Relaxed surfaces of Sr2NiMoO6 (I4/m)

Miller indices refer to the conventional cell with roughly a = 5.5 Å, c = 7.9 Å. A slab's termination, or an adsorbate's site, needn't be the most stable one. Unless it was free, the lattice is the bulk crystal's, which may come from another functional.

A (001) slab (8 Mo, 8 Ni, 48 O and 16 Sr atoms), relaxed in r2SCAN with the first 40 atoms held:
80
Lattice="11.0626 0 0 0 11.0626 0 0 0 21.3999" pbc="T T F"
Ni 0 0 8.505
Ni 5.531 0 8.505
O 3.923 1.243 8.505
O 9.454 1.243 8.505
O 1.243 1.608 8.505
O 6.774 1.608 8.505
Mo 2.766 2.766 8.505
Mo 8.297 2.766 8.505
O 4.288 3.923 8.505
O 9.82 3.923 8.505
O 1.608 4.288 8.505
O 7.14 4.288 8.505
Ni 0 5.531 8.505
Ni 5.531 5.531 8.505
O 3.923 6.774 8.505
O 9.454 6.774 8.505
O 1.243 7.14 8.505
O 6.774 7.14 8.505
Mo 2.766 8.297 8.505
Mo 8.297 8.297 8.505
O 4.288 9.454 8.505
O 9.82 9.454 8.505
O 1.608 9.82 8.505
O 7.14 9.82 8.505
O 2.766 2.766 10.422
O 8.297 2.766 10.422
O 2.766 8.297 10.422
O 8.297 8.297 10.422
O 0 0 10.546
Sr 2.766 0 10.484
O 5.531 0 10.546
Sr 8.297 0 10.484
Sr 0 2.766 10.484
Sr 5.531 2.766 10.484
O 0 5.531 10.546
Sr 2.766 5.531 10.484
O 5.531 5.531 10.546
Sr 8.297 5.531 10.484
Sr 0 8.297 10.484
Sr 5.531 8.297 10.484
O 0.005 0.005 6.436
O 5.539 0.003 6.437
O 0.003 5.533 6.436
O 5.536 5.533 6.436
O 2.766 2.766 6.566
O 8.297 2.766 6.566
O 2.766 8.297 6.566
O 8.297 8.297 6.566
Sr 2.751 0.002 6.67
Sr 8.295 0.001 6.67
Sr 5.529 2.757 6.669
Sr 11.061 2.769 6.67
Sr 2.767 5.531 6.67
Sr 8.285 5.533 6.67
Sr 5.53 8.301 6.67
Sr 11.06 8.287 6.67
Mo 5.531 0 12.35
O 1.347 1.304 12.447
O 6.878 1.308 12.446
Ni 2.765 2.765 12.435
Ni 8.298 2.765 12.435
O 4.183 4.225 12.447
O 9.715 4.221 12.445
Mo 0 5.53 12.35
Mo 5.531 5.531 12.35
O 1.347 6.835 12.448
O 6.878 6.839 12.446
Ni 2.766 8.296 12.435
Ni 8.297 8.297 12.434
O 4.184 9.756 12.447
O 9.716 9.752 12.446
Mo 0 11.061 12.35
O 4.225 1.346 12.461
O 9.756 1.343 12.463
O 1.305 4.181 12.462
O 6.836 4.185 12.464
O 4.225 6.878 12.461
O 9.756 6.874 12.463
O 1.306 9.713 12.461
O 6.837 9.717 12.462
